Relaxed point defects in Al2ZrZn3 (P4/mmm)

Each is one defect in a periodic cell, named by the atoms that it adds and removes. Nearby atoms may have rearranged, and its site needn't be the most stable one. Unless it was free, the lattice is the bulk crystal's, which may come from another functional.

One Zn vacancy (Al32Zn47Zr16), relaxed in r2SCAN:
95
Lattice="7.9919 7.9919 0 -7.9919 7.9919 0 0 0 11.9759" pbc="T T T"
Al 0 1.996 0
Al -1.997 3.992 0
Al 1.997 3.992 0
Al -4 5.995 0
Al 0 5.991 0
Al 4 5.995 0
Al -5.996 7.992 0
Al -2 7.992 0
Al 2 7.992 0
Al 5.996 7.992 0
Al -4 9.989 0
Al 0 9.992 0
Al 4 9.989 0
Al -1.997 11.991 0
Al 1.997 11.991 0
Al 0 13.988 0
Zr 0 0 2.024
Zr -3.996 3.996 2.012
Zr 0 3.997 2.012
Zr 3.996 3.996 2.012
Zr -3.995 7.992 2.012
Zr 0 7.992 2.009
Zr 3.995 7.992 2.012
Zr 0 11.987 2.012
Al -1.995 1.995 2.226
Al 1.995 1.995 2.226
Al -5.996 5.996 2.226
Al -1.997 5.994 2.213
Al 1.997 5.994 2.213
Al 5.996 5.996 2.226
Al -1.997 9.989 2.213
Al 1.997 9.989 2.213
Zn 0 1.928 4.21
Zn -1.997 4.003 4.172
Zn 1.997 4.003 4.172
Zn -3.989 5.995 4.172
Zn 0 5.987 4.184
Zn 3.989 5.995 4.172
Zn -6.064 7.992 4.21
Zn -2.005 7.992 4.184
Zn 2.005 7.992 4.184
Zn 6.064 7.992 4.21
Zn -3.989 9.989 4.172
Zn 0 9.997 4.184
Zn 3.989 9.989 4.172
Zn -1.997 11.981 4.172
Zn 1.997 11.981 4.172
Zn 0 14.056 4.21
Zn -2 2 5.988
Zn 2 2 5.988
Zn 0 3.922 5.988
Zn -3.996 3.996 5.988
Zn 3.996 3.996 5.988
Zn -5.992 5.992 5.988
Zn -1.997 5.995 5.988
Zn 1.997 5.995 5.988
Zn 5.992 5.992 5.988
Zn -4.07 7.992 5.988
Zn 0 7.992 5.988
Zn 4.07 7.992 5.988
Zn -1.997 9.988 5.988
Zn 1.997 9.988 5.988
Zn 0 12.061 5.988
Zn 0 1.928 7.766
Zn -1.997 4.003 7.804
Zn 1.997 4.003 7.804
Zn -3.989 5.995 7.804
Zn 0 5.987 7.792
Zn 3.989 5.995 7.804
Zn -6.064 7.992 7.766
Zn -2.005 7.992 7.792
Zn 2.005 7.992 7.792
Zn 6.064 7.992 7.766
Zn -3.989 9.989 7.804
Zn 0 9.997 7.792
Zn 3.989 9.989 7.804
Zn -1.997 11.981 7.804
Zn 1.997 11.981 7.804
Zn 0 14.056 7.766
Al -1.995 1.995 9.749
Al 1.995 1.995 9.749
Al -5.996 5.996 9.749
Al 5.996 5.996 9.749
Al -1.997 5.994 9.763
Al 1.997 5.994 9.763
Al -1.997 9.989 9.763
Al 1.997 9.989 9.763
Zr 0 0 9.952
Zr -3.996 3.996 9.964
Zr 0 3.997 9.964
Zr 3.996 3.996 9.964
Zr -3.995 7.992 9.964
Zr 0 7.992 9.967
Zr 3.995 7.992 9.964
Zr 0 11.987 9.964
